Relaxed structures from a DFT study of a free-standing (100) film of 8 cation layers cut from tetragonal (P42/nmc) Hf0.5Zr0.5O2; indexed on a 3.6 × 3.6 × 5.2 Å cell, Hf and Zr in alternate planes, with 4 H2O taken up on each face per 37 Å² cell

They can include metastable forms, forms that only their symmetry keeps from distorting, and reference structures, such as a clean host or a free molecule. Many lattices were held, and may come from another functional. Learned potentials proposed many of the starting structures, and made any amorphous part.

A film (16 H, 8 Hf, 40 O and 8 Zr atoms), relaxed in r2SCAN+rVV10:
72
Lattice="5.1805 0 0 0 7.1601 0 0 0 31.8" pbc="T T F"
H 4.294 0.601 6.981
H 4.262 4.201 7.01
O 4.967 1.26 7.21
H 2.3 2.773 7.204
O 4.956 4.852 7.201
H 2.282 6.361 7.236
H 0.64 0.78 7.289
H 0.622 4.362 7.251
O 2.308 0.045 7.7
O 2.343 3.617 7.67
H 4.372 1.661 8.657
H 4.377 5.308 8.671
O 3.854 1.766 9.515
O 3.859 5.424 9.521
Hf 2.312 0.008 9.747
O 1.293 1.788 9.743
Zr 2.292 3.581 9.728
O 1.311 5.381 9.765
Hf 5.007 1.794 11.317
O 3.529 0.01 11.406
O 3.516 3.563 11.394
Zr 5.039 5.381 11.358
O 0.904 0.025 11.47
O 0.886 3.564 11.471
O 4.098 1.801 13.19
O 1.479 5.362 13.203
O 4.062 5.357 13.213
Zr 2.517 0.004 13.265
O 1.52 1.805 13.258
Hf 2.531 3.586 13.258
O 3.604 0.001 15.017
Zr 5.164 1.796 14.959
O 1.022 3.602 15.006
O 3.61 3.582 15.001
Hf 5.148 5.368 14.959
O 1.006 7.143 14.993
Hf 2.624 0.006 16.841
O 1.569 1.772 16.794
O 4.161 1.791 16.799
Zr 2.608 3.578 16.841
O 1.585 5.391 16.807
O 4.168 5.374 16.783
Hf 0.061 1.787 18.541
O 1.071 3.568 18.541
Zr 0.075 5.369 18.535
O 1.113 0.012 18.597
O 3.71 0.016 18.587
O 3.674 3.574 18.61
O 1.707 1.809 20.329
O 1.689 5.348 20.33
O 4.257 1.812 20.406
O 4.244 5.364 20.395
Zr 2.734 7.152 20.443
Hf 2.767 3.58 20.484
O 1.282 7.153 22.035
Zr 0.301 1.793 22.071
O 1.3 3.586 22.058
Hf 0.281 5.366 22.054
O 3.921 3.607 22.286
O 3.914 7.111 22.279
H 3.397 0.066 23.13
H 3.403 3.712 23.145
O 0.252 1.757 24.129
O 0.286 5.329 24.101
H 1.973 1.012 24.55
H 1.956 4.595 24.512
O 2.819 0.521 24.601
H 0.294 2.601 24.595
O 2.809 4.115 24.591
H 0.312 6.174 24.564
H 3.513 1.172 24.791
H 3.483 4.774 24.819

A film (16 H, 8 Hf, 40 O and 8 Zr atoms), relaxed in r2SCAN+rVV10:
72
Lattice="5.1805 0 0 0 7.1601 0 0 0 32.2" pbc="T T F"
H 4.924 2.462 7.018
O 4.958 3.441 6.986
H 4.05 3.723 7.166
H 0.609 0.342 7.562
O 4.898 0.742 7.617
H 1.276 3.897 7.582
H 3.07 7.142 7.686
O 2.143 4.129 8.017
H 2.2 5.14 8.004
O 2.293 6.8 8.162
H 4.901 1.18 8.489
H 4.541 5.082 9.101
O 1.038 1.841 9.91
O 4.007 5 9.897
O 3.554 1.81 9.994
Hf 2.211 0.166 10.159
Zr 2.261 3.545 10.213
O 1.389 5.427 10.319
Hf 4.832 1.816 11.578
O 3.528 7.036 11.714
Zr 5.071 5.388 11.809
O 0.897 0.176 11.874
O 0.883 3.464 11.871
O 3.485 3.619 11.879
O 4.147 1.707 13.534
O 1.439 5.38 13.502
Zr 2.541 0.017 13.665
Hf 2.503 3.622 13.712
O 4.037 5.395 13.665
O 1.616 1.817 13.854
Zr 5.177 1.79 15.342
O 3.619 0.03 15.44
O 3.627 3.547 15.404
O 1.021 3.659 15.421
Hf 5.126 5.389 15.396
O 1.032 7.106 15.401
Hf 2.617 0.021 17.249
O 1.554 1.779 17.175
O 4.156 1.8 17.212
O 4.156 5.368 17.194
Zr 2.606 3.578 17.256
O 1.587 5.4 17.256
Hf 0.045 1.796 18.946
O 1.106 0.032 19.011
O 3.705 0.014 18.995
O 1.068 3.564 18.951
O 3.669 3.584 19.023
Zr 0.079 5.376 18.953
O 1.678 5.355 20.728
Zr 2.728 0 20.849
O 1.707 1.817 20.755
O 4.253 1.818 20.81
O 4.236 5.37 20.81
Hf 2.761 3.589 20.897
O 1.278 7.154 22.445
Zr 0.297 1.799 22.477
O 1.293 3.6 22.468
Hf 0.272 5.375 22.466
O 3.914 3.606 22.696
O 3.91 7.127 22.686
H 3.392 0.084 23.536
H 3.394 3.714 23.553
O 0.256 1.765 24.536
O 0.266 5.339 24.511
H 1.966 1.026 24.949
H 1.948 4.609 24.917
O 2.814 0.539 24.998
H 0.298 2.61 25
O 2.8 4.128 24.991
H 0.293 6.185 24.974
H 3.507 1.19 25.195
H 3.477 4.786 25.214

A film (16 H, 8 Hf, 40 O and 8 Zr atoms), relaxed in r2SCAN+rVV10:
72
Lattice="5.1805 0 0 0 7.1601 0 0 0 32.3" pbc="T T F"
H 4.286 0.586 7.022
H 4.254 4.193 7.037
O 4.961 1.245 7.249
H 2.283 2.769 7.234
O 4.947 4.845 7.23
H 0.634 0.765 7.323
H 0.614 4.356 7.282
H 2.284 6.35 7.264
O 2.312 0.035 7.725
O 2.326 3.613 7.7
H 4.367 1.658 8.684
H 4.369 5.296 8.7
O 3.846 1.768 9.542
O 3.852 5.41 9.551
Hf 2.308 0.001 9.772
O 1.287 1.776 9.769
Zr 2.284 3.576 9.76
O 1.304 5.38 9.792
Hf 5.001 1.787 11.34
O 3.525 0.005 11.429
O 3.509 3.557 11.427
Zr 5.034 5.375 11.388
O 0.903 0.02 11.509
O 0.876 3.557 11.485
O 4.097 1.791 13.216
O 1.477 5.344 13.228
O 4.059 5.359 13.243
O 1.519 1.809 13.289
Hf 2.539 3.58 13.295
Zr 2.507 7.158 13.289
O 3.61 0.001 15.046
Zr 5.164 1.796 14.98
O 3.612 3.577 15.028
Hf 5.149 5.353 14.988
O 1 7.135 14.988
O 1.032 3.595 15.061
O 1.569 1.721 16.821
O 4.148 1.822 16.831
O 4.158 5.344 16.806
O 1.568 5.424 16.839
Hf 2.644 7.149 16.849
Zr 2.6 3.581 16.902
O 0.992 3.559 18.406
Hf 0.085 1.76 18.529
Zr 0.063 5.358 18.57
O 3.737 7.149 18.578
O 3.637 3.636 18.703
O 1.151 7.158 18.731
O 4.307 1.754 20.382
O 1.734 1.9 20.381
O 1.715 5.221 20.379
Zr 2.717 7.142 20.434
O 4.269 5.472 20.5
Hf 2.951 3.566 20.668
Zr 0.349 1.832 22.034
O 1.248 7.125 21.97
Hf 0.38 5.234 22.089
O 3.829 0.239 22.318
O 1.553 3.549 22.315
O 4.221 3.566 22.26
H 3.286 0.179 23.11
H 2.918 4.197 23.744
O 0.341 5.715 24.099
H 0.39 0.237 24.241
O 0.4 1.248 24.235
O 2.913 4.636 24.615
H 4.739 5.385 24.574
H 4.741 1.518 24.706
H 2.008 5.006 24.679
H 2.351 1.612 25.085
H 3.105 2.941 25.233
O 3.229 1.97 25.278
